Relaxed structures from a DFT study of these cases:
- N on O's site with added H near the interface of amorphous Al2O3 on bixbyite In2O3(001)
- N on O's site near the interface of amorphous Al2O3 on bixbyite In2O3(001)

They can include metastable forms and reference structures, such as a clean host or a free molecule. Learned potentials proposed many of the starting structures, and made any amorphous part.

A periodic cell (Al44HIn48NO137, charge +3, net moment 1 μB), relaxed in r2SCAN:
231
Lattice="10.1571 0 0 0 10.1571 0 0 0 26.5713" pbc="T T T"
O 6.694 4.157 0.041
O 2.109 4.556 0.165
O 3.902 9.39 0.297
In 2.648 7.762 0.943
In 0.172 4.995 0.957
In 7.96 2.74 1.131
In 0.221 9.821 1.057
In 2.749 2.787 1.172
In 5.309 5.437 1.159
In 7.619 7.747 1.16
In 5.268 0.534 1.255
O 9.331 1.252 2.062
O 1.216 6.434 2.09
O 6.319 9.103 2.121
O 4.268 3.998 2.158
O 4.007 6.792 2.293
O 8.834 4.182 2.445
O 1.728 9.158 2.414
O 3.674 1.324 2.534
O 6.767 6.319 2.482
O 9.091 8.664 2.459
O 6.537 1.748 2.552
O 1.444 3.618 2.635
In 2.692 5.264 3.246
In 7.82 0.123 3.288
In 10.017 2.709 3.64
In 0.499 7.745 3.632
In 5.524 7.753 3.65
In 4.976 2.678 3.712
In 2.698 0.15 3.989
In 7.824 5.235 4.003
O 8.729 1.298 4.796
O 6.491 3.676 4.789
O 3.738 4.215 4.809
O 1.751 6.354 4.843
O 9.122 6.817 4.785
O 4.024 8.726 4.761
O 6.804 9.197 4.839
O 1.339 1.695 4.888
O 4.123 1.366 5.247
O 9.235 4.032 5.222
O 6.352 6.442 5.192
O 1.275 9.111 5.203
In 2.701 2.857 6.049
In 0.035 0.418 6.061
In 7.824 2.711 6.211
In 5.29 4.917 6.186
In 0.165 5.596 6.202
In 2.706 7.749 6.204
In 7.751 7.766 6.198
In 5.244 9.988 6.211
O 6.445 1.348 7.165
O 1.252 4.045 7.17
O 4.155 6.419 7.178
O 9.194 9.088 7.165
O 6.83 4.131 7.529
O 8.742 6.351 7.544
O 9.29 1.663 7.575
O 1.367 6.806 7.635
O 6.415 8.747 7.616
O 3.632 9.185 7.559
N 4.043 3.668 7.725
O 2.231 1.603 7.809
H 2.917 2.101 8.307
In 7.794 0.136 8.406
In 2.692 5.242 8.455
In 0.503 2.735 8.778
In 5.626 2.678 8.789
In 9.964 7.74 8.763
In 4.901 7.759 8.753
In 7.784 5.239 9.094
In 2.712 0.015 9.22
O 6.824 1.255 9.933
O 9.106 3.637 9.857
O 6.44 6.802 9.851
O 1.341 8.678 9.924
O 8.751 9.178 9.94
O 4.027 1.675 9.952
O 1.709 4.101 9.999
O 3.659 6.365 9.971
O 1.25 1.299 10.321
O 6.402 4.044 10.309
O 9.214 6.405 10.334
O 4.144 9.083 10.365
In 5.224 0.506 11.347
In 7.797 2.687 11.285
In 0.142 4.852 11.315
In 5.271 5.568 11.285
In 2.715 7.757 11.332
In 7.748 7.761 11.292
In 0.128 9.949 11.32
In 2.685 2.637 11.352
O 4.15 3.997 12.172
O 6.314 9.108 12.243
O 9.189 1.322 12.37
O 1.255 6.385 12.353
O 6.436 1.797 12.639
O 8.768 4.088 12.647
O 6.838 6.336 12.629
O 4.058 6.824 12.7
O 9.121 8.695 12.687
O 1.714 9.163 12.671
O 1.366 3.604 12.755
O 3.631 1.278 12.854
In 7.684 0.116 13.438
In 2.752 5.221 13.383
In 0.475 7.72 13.796
In 4.921 2.716 13.864
In 10.003 2.67 13.9
In 5.514 7.727 13.937
In 7.84 5.24 14.161
In 2.575 0.055 14.291
O 3.835 4.251 14.84
O 7.048 8.879 14.843
O 8.998 6.932 15.029
O 4.17 9.04 15.016
O 1.069 1.375 15.095
O 6.658 3.561 15.088
O 8.679 1.104 15.202
O 5.832 1.194 15.189
O 2.149 6.313 15.228
O 9.257 4.037 15.34
O 6.149 6.154 15.271
O 1.073 8.878 15.475
Al 7.259 2.007 15.782
Al 7.981 8.083 16.022
Al 4.769 0.151 16.101
Al 10.121 0.19 16.104
O 3.35 1.185 16.303
Al 5.994 4.741 16.266
Al 3.017 4.943 16.286
O 1.58 3.842 16.362
Al 1.594 7.318 16.63
Al 1.907 2.089 16.745
Al 0.006 4.634 16.69
O 10.139 6.426 16.94
O 9.083 9.114 16.97
O 4.584 4.169 17.163
O 7.449 4.873 17.392
O 7.029 7.615 17.389
O 7.28 2.088 17.546
O 0.608 1.097 17.555
O 5.573 9.912 17.585
O 2.705 6.109 17.673
O 1.319 8.458 18.028
O 9.759 3.976 18.363
Al 7.544 6.311 18.411
O 2.385 2.854 18.508
Al 7.97 3.475 18.451
Al 9.736 8.346 18.474
Al 4.117 3.255 18.59
Al 5.837 8.341 18.585
Al 6.472 0.858 18.707
O 4.097 8.035 18.904
Al 0.736 0.813 19.316
Al 2.541 8.758 19.271
O 4.964 1.853 19.361
Al 3.428 6.313 19.371
O 6.162 6.631 19.411
O 8.874 7.01 19.43
Al 1.075 3.652 19.461
O 6.795 9.451 19.612
O 2.425 0.295 19.726
O 6.885 3.991 19.722
O 4.195 4.62 19.692
O 9.7 9.665 19.687
O 7.663 1.52 20.001
O 0.268 2.262 20.247
O 2.068 7.344 20.205
O 1.82 4.832 20.567
Al 5.871 5.358 20.615
Al 8.165 9.955 20.701
Al 3.912 1.049 20.758
Al 6.479 2.625 20.909
O 4.272 6.335 21.208
Al 8.453 6.845 21.252
O 3.064 2.479 21.512
Al 3.62 4.276 21.504
Al 1.481 6.349 21.53
O 5.537 1.247 21.706
Al 9.298 2.357 21.681
O 3.701 9.516 21.744
O 5.411 3.972 21.785
O 7.184 5.777 21.797
O 7.873 8.45 21.8
O 9.93 6.168 21.996
O 9.094 0.624 22.072
O 7.767 3.064 22.069
Al 3.941 7.76 22.179
O 0.199 3.437 22.638
O 2.318 7.345 22.787
O 1.451 0.95 22.937
Al 1.888 2.826 22.92
Al 6.834 4.265 23.081
O 2.766 4.517 23.056
Al 2.899 10.151 23.182
Al 6.959 8.356 23.342
Al 10.117 0.079 23.406
Al 5.698 1.194 23.447
Al 9.861 5.001 23.425
O 5.209 7.85 23.466
O 0.047 8.565 23.942
O 6.886 10.06 23.992
O 4.086 0.904 24.106
O 6.167 2.739 24.114
O 8.303 4.719 24.156
O 5.896 5.373 24.25
O 0.847 5.834 24.525
O 7.855 7.35 24.453
Al 1.704 7.647 24.51
O 2.501 9.284 24.616
O 1.759 3.003 24.695
O 9.488 1.057 24.806
Al 4.896 6.707 24.869
Al 2.458 4.799 24.954
O 3.171 6.716 25.295
Al 7.897 0.42 25.381
Al 7.411 5.719 25.375
Al 9.374 7.792 25.384
Al 0.508 2.19 25.597
O 4.282 4.423 25.568
Al 3.232 0.411 25.728
Al 5.517 3.057 25.707
O 6.017 6.839 26.3
O 0.865 8.038 26.288
O 8.56 9.194 26.314
O 6.873 1.386 26.407
O 4.267 1.915 26.451
O 9.67 3.245 26.536
O 8.789 6.353 26.534
O 1.613 1.09 26.554

A periodic cell (Al44HIn48NO137, charge +4), relaxed in r2SCAN:
231
Lattice="10.1571 0 0 0 10.1571 0 0 0 26.5713" pbc="T T T"
O 9.738 3.273 0.012
O 2.812 4.436 0.026
O 6.643 4.072 0.12
O 3.923 9.331 0.296
In 2.663 7.736 0.936
In 0.22 9.786 1.039
In 0 5.012 1.059
In 7.595 7.733 1.145
In 2.786 2.618 1.249
In 7.955 2.683 1.161
In 5.332 5.39 1.208
In 5.299 0.465 1.281
O 1.244 6.359 2.008
O 9.348 1.228 2.057
O 4.277 3.934 2.238
O 6.34 9.065 2.152
O 4.005 6.736 2.297
O 1.391 3.649 2.431
O 9.101 8.625 2.443
O 1.732 9.111 2.388
O 8.787 4.139 2.489
O 6.787 6.296 2.504
O 3.716 1.234 2.562
O 6.554 1.69 2.595
In 7.871 0.089 3.337
In 2.715 5.193 3.268
In 10.045 2.678 3.641
In 0.506 7.722 3.612
In 5.535 7.713 3.662
In 4.982 2.621 3.773
In 2.682 0.113 3.992
In 7.808 5.215 4.052
O 4.031 8.702 4.725
O 8.803 1.266 4.835
O 1.404 1.735 4.784
O 6.483 3.66 4.818
O 1.748 6.337 4.796
O 9.13 6.795 4.78
O 6.819 9.159 4.846
O 3.689 4.127 4.877
O 9.252 4.01 5.226
O 6.357 6.413 5.226
O 1.257 9.108 5.17
O 4.125 1.302 5.262
In 0.174 0.489 6.199
In 2.731 2.685 6.221
In 7.81 2.675 6.207
In 5.259 4.902 6.212
In 0.173 5.575 6.189
In 2.69 7.798 6.159
In 7.787 7.773 6.208
In 5.263 9.949 6.203
O 4.161 6.498 7.116
O 6.384 1.347 7.162
O 1.277 4.057 7.208
O 9.213 9.115 7.168
O 6.834 4.138 7.539
O 8.767 6.348 7.548
O 3.657 9.202 7.527
O 1.726 1.262 7.561
O 9.125 1.723 7.631
O 1.351 6.846 7.579
O 6.439 8.737 7.618
N 4.052 3.674 7.693
In 2.733 5.364 8.311
In 7.774 0.148 8.395
In 0.502 2.651 8.742
In 5.613 2.681 8.782
In 4.893 7.814 8.755
In 9.963 7.791 8.757
In 2.684 0.148 9.097
In 7.793 5.262 9.096
H 2.856 3.384 9.447
O 2.085 3.869 9.819
O 6.415 6.812 9.845
O 6.811 1.281 9.93
O 9.263 3.705 9.924
O 3.621 6.405 9.929
O 1.34 8.744 9.877
O 8.726 9.202 9.939
O 3.997 1.742 9.954
O 6.44 4.06 10.303
O 9.192 6.446 10.336
O 4.105 9.168 10.311
O 1.251 1.334 10.369
In 5.214 0.53 11.33
In 7.813 2.694 11.283
In 5.247 5.579 11.275
In 2.693 7.834 11.299
In 7.711 7.796 11.296
In 0.117 9.97 11.32
In 0.018 4.934 11.443
In 2.642 2.525 11.539
O 4.118 4.004 12.168
O 6.283 9.136 12.242
O 1.232 6.429 12.321
O 9.187 1.371 12.378
O 6.42 1.817 12.619
O 6.786 6.366 12.625
O 1.295 3.674 12.709
O 8.685 4.105 12.699
O 4.028 6.868 12.661
O 9.097 8.749 12.66
O 1.694 9.189 12.67
O 3.653 1.264 12.916
In 7.677 0.148 13.434
In 2.733 5.283 13.372
In 0.427 7.74 13.824
In 4.949 2.769 13.87
In 5.478 7.762 13.938
In 9.952 2.733 13.967
In 7.835 5.331 14.199
In 2.537 0.059 14.335
O 3.813 4.285 14.813
O 8.905 7.018 14.901
O 6.976 8.964 14.868
O 4.149 9.055 15.039
O 1.062 1.456 15.102
O 6.696 3.59 15.1
O 5.811 1.248 15.181
O 8.672 1.157 15.199
O 2.079 6.338 15.21
O 6.071 6.163 15.277
O 9.342 4.212 15.364
O 1.08 8.946 15.451
Al 7.245 2.02 15.809
Al 7.991 8.122 15.973
Al 4.757 0.191 16.093
Al 10.122 0.221 16.119
O 3.329 1.211 16.303
Al 6.003 4.746 16.288
Al 3.062 4.989 16.283
O 1.608 3.933 16.445
Al 1.687 7.374 16.655
Al 1.897 2.143 16.769
Al 0.051 4.809 16.771
O 9.104 9.114 16.938
O 4.599 4.121 17.141
O 0.129 6.555 17.211
O 7.028 7.638 17.349
O 7.458 4.896 17.384
O 5.634 9.988 17.54
O 0.589 1.142 17.552
O 7.311 2.118 17.565
O 2.973 6.259 17.579
O 1.41 8.585 17.985
O 9.77 4.005 18.386
Al 7.468 6.328 18.399
Al 9.82 8.171 18.361
O 2.393 2.844 18.522
Al 8.003 3.515 18.45
Al 5.858 8.43 18.506
Al 4.12 3.249 18.587
Al 6.51 0.889 18.719
O 4.155 8.217 18.936
Al 0.705 0.753 19.292
Al 3.717 6.431 19.292
O 5.97 6.555 19.265
Al 2.554 8.791 19.285
O 4.984 1.862 19.373
O 8.776 6.981 19.438
Al 1.065 3.612 19.478
O 6.817 9.456 19.585
O 9.718 9.553 19.634
O 6.897 3.984 19.726
O 4.175 4.619 19.684
O 2.406 0.316 19.759
O 7.69 1.51 20.04
O 2.142 7.284 20.103
O 0.243 2.212 20.227
O 1.788 4.747 20.636
Al 5.869 5.337 20.611
Al 3.898 1.038 20.747
Al 8.211 9.902 20.658
Al 6.46 2.615 20.913
O 4.33 6.37 21.186
Al 8.457 6.838 21.242
Al 3.585 4.248 21.448
Al 1.483 6.342 21.424
O 3.048 2.451 21.516
Al 9.242 2.327 21.634
O 5.514 1.24 21.711
O 3.685 9.51 21.745
O 5.388 3.967 21.777
O 7.176 5.784 21.763
O 7.872 8.441 21.79
O 9.943 6.171 21.974
O 9.115 0.59 22.052
O 7.724 3.037 22.112
Al 3.941 7.759 22.169
O 0.168 3.406 22.608
O 2.298 7.313 22.728
Al 1.86 2.81 22.899
O 1.455 0.959 23.002
O 2.81 4.479 23.042
Al 6.788 4.271 23.1
Al 2.905 10.154 23.18
Al 6.951 8.372 23.318
Al 10.112 0.085 23.403
Al 5.687 1.204 23.443
Al 9.847 4.978 23.377
O 5.207 7.867 23.465
O 0.061 8.568 23.941
O 6.885 10.073 23.986
O 4.085 0.891 24.124
O 8.306 4.723 24.146
O 6.095 2.75 24.155
O 5.906 5.368 24.278
O 7.86 7.385 24.448
O 0.836 5.801 24.523
Al 1.703 7.639 24.455
O 2.534 9.241 24.598
O 1.705 3.079 24.692
O 9.481 1.064 24.82
Al 2.43 4.848 24.775
Al 4.916 6.702 24.845
O 3.167 6.656 25.194
Al 7.397 5.77 25.298
Al 7.894 0.408 25.372
Al 9.383 7.801 25.375
Al 0.512 2.19 25.59
Al 3.26 0.351 25.719
Al 5.522 2.964 25.787
O 4.126 4.412 25.826
O 6.009 6.819 26.318
O 0.877 8.014 26.272
O 8.566 9.191 26.316
O 6.873 1.364 26.415
O 1.631 1.076 26.534
O 4.28 1.825 26.486
O 8.767 6.347 26.522

A periodic cell (Al44HIn48NO137, charge +4), relaxed in r2SCAN:
231
Lattice="10.1571 0 0 0 10.1571 0 0 0 26.5713" pbc="T T T"
O 6.737 4.174 0.023
O 8.807 6.348 0.001
O 2.211 4.543 0.105
O 3.938 9.367 0.27
In 0.263 4.964 0.947
In 2.65 7.757 0.948
In 0.248 9.825 1.052
In 8.019 2.744 1.154
In 2.78 2.786 1.15
In 5.362 5.442 1.216
In 7.676 7.763 1.209
In 5.26 0.524 1.276
O 9.36 1.258 2.057
O 4.303 3.991 2.14
O 1.249 6.435 2.083
O 6.339 9.107 2.122
O 4.037 6.797 2.296
O 1.755 9.16 2.408
O 3.685 1.331 2.526
O 6.556 1.752 2.53
O 8.867 4.191 2.452
O 6.804 6.334 2.498
O 9.126 8.688 2.477
O 1.458 3.638 2.59
In 7.841 0.139 3.304
In 2.715 5.272 3.255
In 0.523 7.749 3.642
In 5.002 2.685 3.716
In 10.052 2.726 3.652
In 5.537 7.766 3.672
In 2.712 0.16 3.993
In 7.851 5.238 4.026
O 8.754 1.319 4.794
O 6.512 3.689 4.794
O 3.755 4.216 4.789
O 1.767 6.369 4.843
O 9.136 6.828 4.79
O 4.033 8.74 4.764
O 6.819 9.203 4.839
O 1.367 1.714 4.886
O 4.146 1.371 5.233
O 9.264 4.043 5.238
O 6.361 6.442 5.204
O 1.285 9.132 5.2
In 0.054 0.439 6.077
In 2.737 2.858 6.062
In 7.838 2.723 6.223
In 5.283 4.934 6.212
In 0.183 5.614 6.219
In 2.706 7.778 6.216
In 7.763 7.779 6.215
In 5.256 10 6.224
O 6.453 1.367 7.164
O 1.29 4.062 7.168
O 4.157 6.469 7.177
O 9.203 9.107 7.167
O 6.844 4.152 7.537
O 8.75 6.359 7.55
O 9.301 1.688 7.575
O 1.371 6.823 7.638
O 6.421 8.764 7.618
O 3.638 9.213 7.564
N 4.078 3.703 7.674
O 2.22 1.602 7.805
H 2.914 2.107 8.288
In 7.797 0.159 8.416
In 2.719 5.259 8.464
In 5.617 2.698 8.798
In 0.508 2.76 8.793
In 4.904 7.795 8.775
In 9.965 7.761 8.78
In 7.782 5.265 9.118
In 2.704 0.038 9.231
O 6.815 1.281 9.935
O 4.021 1.71 9.948
O 9.106 3.663 9.863
O 6.439 6.828 9.855
O 1.338 8.706 9.922
O 8.748 9.201 9.938
O 1.713 4.129 9.996
O 3.656 6.403 9.974
O 1.25 1.328 10.324
O 6.39 4.068 10.312
O 9.204 6.431 10.343
O 4.136 9.115 10.376
In 7.794 2.716 11.301
In 0.139 4.878 11.331
In 5.256 5.597 11.301
In 7.737 7.788 11.307
In 0.12 9.991 11.335
In 5.212 0.533 11.362
In 2.673 2.666 11.37
In 2.69 7.785 11.354
O 4.134 4.026 12.179
O 6.301 9.134 12.254
O 9.187 1.373 12.38
O 1.233 6.421 12.359
O 6.424 1.817 12.638
O 6.798 6.368 12.633
O 8.755 4.121 12.656
O 4.032 6.851 12.71
O 9.101 8.756 12.668
O 1.687 9.191 12.673
O 1.354 3.636 12.763
O 3.621 1.303 12.852
In 7.688 0.143 13.443
In 2.722 5.257 13.402
In 0.42 7.735 13.824
In 4.915 2.747 13.861
In 9.987 2.731 13.945
In 5.487 7.763 13.944
In 7.862 5.306 14.168
In 2.541 0.083 14.299
O 3.841 4.287 14.839
O 8.901 7.006 14.9
O 6.978 8.958 14.888
O 4.137 9.062 15.016
O 1.056 1.426 15.113
O 6.688 3.577 15.078
O 8.671 1.135 15.204
O 5.802 1.227 15.188
O 2.092 6.309 15.246
O 6.1 6.163 15.274
O 9.328 4.179 15.36
O 1.079 8.918 15.464
Al 7.242 2.011 15.787
Al 7.982 8.092 15.987
Al 4.746 0.169 16.099
Al 10.117 0.193 16.121
O 3.336 1.214 16.306
Al 5.994 4.732 16.262
Al 3.043 4.968 16.3
O 1.592 3.901 16.443
Al 1.651 7.352 16.66
Al 1.887 2.116 16.764
Al 0.034 4.779 16.764
O 9.097 9.088 16.955
O 4.6 4.128 17.155
O 0.089 6.528 17.207
O 7.446 4.869 17.379
O 7.019 7.604 17.364
O 7.279 2.086 17.547
O 0.589 1.111 17.561
O 2.882 6.196 17.633
O 5.578 9.921 17.566
O 1.402 8.544 18.014
Al 7.977 3.478 18.435
O 9.749 3.965 18.378
Al 7.496 6.295 18.403
Al 9.811 8.145 18.38
O 2.392 2.82 18.522
Al 4.118 3.231 18.58
Al 5.836 8.353 18.553
Al 6.498 0.835 18.694
O 4.126 8.11 18.984
Al 0.706 0.724 19.296
Al 3.555 6.356 19.341
Al 2.541 8.752 19.32
O 4.987 1.85 19.378
O 6.068 6.571 19.357
Al 1.052 3.589 19.455
O 8.798 6.939 19.46
O 6.8 9.42 19.595
O 9.713 9.531 19.648
O 6.874 3.966 19.712
O 4.17 4.597 19.689
O 2.412 0.288 19.768
O 7.686 1.474 19.996
O 0.259 2.188 20.24
O 2.084 7.273 20.182
O 1.772 4.738 20.599
Al 5.841 5.307 20.602
Al 3.891 1.023 20.745
Al 8.196 9.868 20.653
Al 6.446 2.566 20.855
O 4.275 6.303 21.215
Al 8.415 6.782 21.249
O 3.05 2.44 21.532
Al 3.568 4.245 21.472
Al 1.46 6.279 21.507
Al 9.254 2.292 21.629
O 5.521 1.192 21.688
O 5.373 3.915 21.774
O 7.112 5.745 21.839
O 7.861 8.393 21.801
O 3.687 9.473 21.758
O 7.738 3.025 22.023
O 9.895 6.114 21.999
O 9.08 0.562 22.053
Al 3.912 7.721 22.171
O 0.119 3.375 22.665
O 2.286 7.299 22.784
Al 1.835 2.801 22.885
O 1.435 0.921 22.953
Al 6.787 4.168 23.029
O 2.692 4.521 23.02
Al 2.892 10.137 23.176
Al 6.968 8.318 23.337
Al 10.1 0.052 23.391
Al 5.701 1.14 23.413
Al 9.777 4.958 23.417
O 5.215 7.801 23.465
O 0.021 8.54 23.951
O 6.88 10.015 24.004
O 4.099 0.868 24.108
O 6.234 2.667 24.082
O 8.164 4.724 24.147
O 5.463 5.185 24.313
O 0.772 5.792 24.535
O 7.819 7.298 24.485
Al 1.67 7.635 24.493
O 2.511 9.248 24.608
O 1.767 2.984 24.668
O 9.488 1.033 24.806
Al 2.395 4.786 24.877
Al 4.839 6.814 24.909
O 4.549 4.381 25.206
O 3.135 6.676 25.301
Al 7.896 0.413 25.37
Al 9.36 7.779 25.395
Al 7.451 5.691 25.483
Al 0.522 2.167 25.572
Al 3.247 0.391 25.709
Al 5.681 2.909 25.723
O 6.012 6.776 26.274
O 0.856 8.035 26.291
O 8.541 9.189 26.322
O 6.885 1.441 26.376
O 4.303 1.929 26.438
O 1.64 1.08 26.537
O 9.697 3.248 26.509

A periodic cell (Al44HIn48NO137, charge +4), relaxed in r2SCAN:
231
Lattice="10.1571 0 0 0 10.1571 0 0 0 26.5713" pbc="T T T"
O 9.734 3.266 0.015
O 2.812 4.423 0.029
O 6.645 4.063 0.12
O 3.917 9.319 0.303
In 2.659 7.725 0.946
In 0.222 9.774 1.047
In 10.154 5.003 1.063
In 7.954 2.675 1.166
In 5.332 5.378 1.208
In 7.596 7.721 1.152
In 5.295 0.45 1.29
In 2.791 2.602 1.255
O 1.241 6.348 2.015
O 9.347 1.216 2.055
O 4.283 3.916 2.232
O 6.337 9.05 2.159
O 4.003 6.722 2.301
O 1.392 3.636 2.427
O 9.102 8.613 2.45
O 1.73 9.097 2.404
O 8.785 4.128 2.494
O 6.786 6.283 2.508
O 3.716 1.215 2.58
O 6.555 1.675 2.599
In 7.871 0.075 3.341
In 2.716 5.176 3.267
In 10.054 2.663 3.635
In 0.505 7.709 3.628
In 5.531 7.697 3.669
In 4.981 2.61 3.778
In 2.686 0.085 4.016
In 7.805 5.205 4.061
O 8.819 1.25 4.83
O 1.41 1.716 4.785
O 6.484 3.646 4.822
O 1.745 6.314 4.803
O 9.129 6.781 4.789
O 4.029 8.669 4.755
O 3.68 4.106 4.869
O 6.817 9.148 4.851
O 9.271 4.002 5.219
O 6.34 6.402 5.235
O 1.265 9.082 5.2
O 4.126 1.29 5.285
In 0.178 0.476 6.213
In 2.723 2.692 6.215
In 7.845 2.667 6.188
In 5.232 4.884 6.215
In 0.183 5.558 6.21
In 2.689 7.729 6.192
In 7.782 7.759 6.213
In 5.26 9.929 6.21
O 6.423 1.331 7.137
O 1.286 4.021 7.207
O 4.13 6.425 7.19
O 9.209 9.101 7.179
O 6.869 4.157 7.508
O 8.759 6.34 7.545
O 3.642 9.162 7.534
O 1.726 1.272 7.562
O 9.137 1.708 7.639
O 1.357 6.789 7.623
O 6.426 8.729 7.625
N 4.057 3.646 7.743
In 7.774 0.135 8.408
In 2.696 5.247 8.475
In 5.753 2.715 8.709
In 0.488 2.7 8.774
In 4.88 7.805 8.768
In 9.955 7.762 8.761
In 2.595 0.083 9.065
In 7.785 5.271 9.108
H 3.548 2.563 9.157
O 3.853 1.847 9.766
O 6.722 1.257 9.941
O 9.108 3.66 9.874
O 6.417 6.832 9.859
O 1.316 8.722 9.895
O 1.705 4.106 10.014
O 3.635 6.443 9.97
O 8.721 9.206 9.95
O 6.39 4.069 10.298
O 9.193 6.438 10.337
O 4.074 9.26 10.314
O 1.239 1.339 10.352
In 7.79 2.723 11.295
In 0.129 4.892 11.323
In 5.24 5.602 11.284
In 2.687 7.849 11.325
In 7.732 7.782 11.308
In 0.104 9.988 11.323
In 5.215 0.513 11.383
In 2.579 2.664 11.448
O 4.104 4.031 12.156
O 1.232 6.449 12.333
O 6.295 9.121 12.258
O 9.172 1.379 12.376
O 6.412 1.826 12.62
O 6.784 6.359 12.635
O 8.745 4.129 12.661
O 4.029 6.892 12.683
O 9.097 8.757 12.67
O 1.682 9.216 12.667
O 3.634 1.31 12.8
O 1.328 3.68 12.814
In 7.69 0.149 13.441
In 2.721 5.304 13.389
In 4.925 2.787 13.841
In 0.429 7.744 13.824
In 5.486 7.775 13.941
In 9.956 2.747 13.959
In 7.871 5.327 14.173
In 2.535 0.101 14.296
O 3.87 4.342 14.817
O 8.909 7.021 14.903
O 6.973 8.98 14.883
O 4.146 9.098 15.001
O 1.058 1.456 15.101
O 6.702 3.606 15.074
O 8.67 1.162 15.198
O 5.804 1.275 15.163
O 2.09 6.343 15.227
O 6.101 6.191 15.287
O 9.34 4.207 15.377
O 1.09 8.949 15.449
Al 7.245 2.038 15.794
Al 7.988 8.119 15.972
Al 4.755 0.214 16.076
Al 10.127 0.219 16.116
O 3.334 1.243 16.278
Al 6 4.749 16.267
Al 3.075 5.004 16.289
O 1.62 3.942 16.439
Al 1.688 7.388 16.657
Al 1.894 2.149 16.764
Al 0.057 4.814 16.772
O 9.104 9.111 16.935
O 4.606 4.128 17.146
O 0.134 6.559 17.213
O 7.021 7.644 17.349
O 7.451 4.9 17.378
O 0.591 1.142 17.549
O 5.626 10 17.526
O 7.304 2.127 17.553
O 2.983 6.272 17.587
O 1.405 8.589 17.992
Al 8 3.521 18.442
O 9.771 4.007 18.382
Al 7.45 6.326 18.398
Al 9.814 8.17 18.361
O 2.391 2.849 18.517
Al 5.849 8.444 18.496
Al 4.119 3.254 18.587
Al 6.506 0.897 18.708
O 4.153 8.233 18.938
Al 0.701 0.752 19.29
Al 3.738 6.44 19.295
O 5.945 6.549 19.254
Al 2.55 8.792 19.293
O 4.981 1.864 19.372
O 8.762 6.98 19.434
Al 1.062 3.612 19.48
O 6.812 9.462 19.575
O 9.711 9.553 19.633
O 6.896 3.988 19.722
O 4.17 4.617 19.691
O 2.401 0.319 19.76
O 7.686 1.513 20.032
O 2.147 7.282 20.106
O 0.24 2.211 20.224
O 1.784 4.742 20.641
Al 5.864 5.335 20.613
Al 3.897 1.036 20.748
Al 8.204 9.905 20.655
Al 6.459 2.614 20.91
O 4.335 6.375 21.189
Al 8.454 6.838 21.241
Al 1.483 6.339 21.424
O 3.046 2.446 21.517
Al 3.582 4.24 21.45
Al 9.243 2.327 21.635
O 5.515 1.237 21.709
O 3.682 9.508 21.746
O 5.388 3.963 21.777
O 7.174 5.784 21.759
O 7.865 8.441 21.787
O 9.941 6.171 21.971
O 9.111 0.589 22.05
O 7.723 3.035 22.109
Al 3.94 7.758 22.174
O 0.167 3.404 22.608
O 2.297 7.308 22.73
Al 1.858 2.805 22.903
O 1.451 0.954 23.003
O 2.811 4.471 23.046
Al 6.786 4.265 23.102
Al 2.902 10.151 23.182
Al 6.949 8.369 23.319
Al 10.107 0.081 23.404
Al 5.685 1.199 23.443
Al 9.847 4.976 23.377
O 5.205 7.866 23.47
O 0.059 8.564 23.944
O 6.885 10.069 23.988
O 4.084 0.886 24.125
O 8.305 4.72 24.144
O 6.094 2.744 24.157
O 5.906 5.366 24.276
O 7.859 7.382 24.448
O 0.837 5.796 24.522
Al 1.703 7.631 24.458
O 2.535 9.232 24.598
O 1.702 3.071 24.695
O 9.479 1.058 24.822
Al 2.431 4.839 24.779
Al 4.915 6.697 24.848
O 3.167 6.646 25.196
Al 7.396 5.765 25.298
Al 7.893 0.402 25.376
Al 9.381 7.797 25.379
Al 0.511 2.182 25.596
Al 3.259 0.339 25.723
Al 5.528 2.946 25.794
O 4.125 4.397 25.828
O 6.009 6.811 26.321
O 0.876 8.009 26.276
O 8.563 9.185 26.321
O 6.867 1.36 26.415
O 1.631 1.066 26.538
O 4.28 1.808 26.492
O 8.767 6.341 26.523
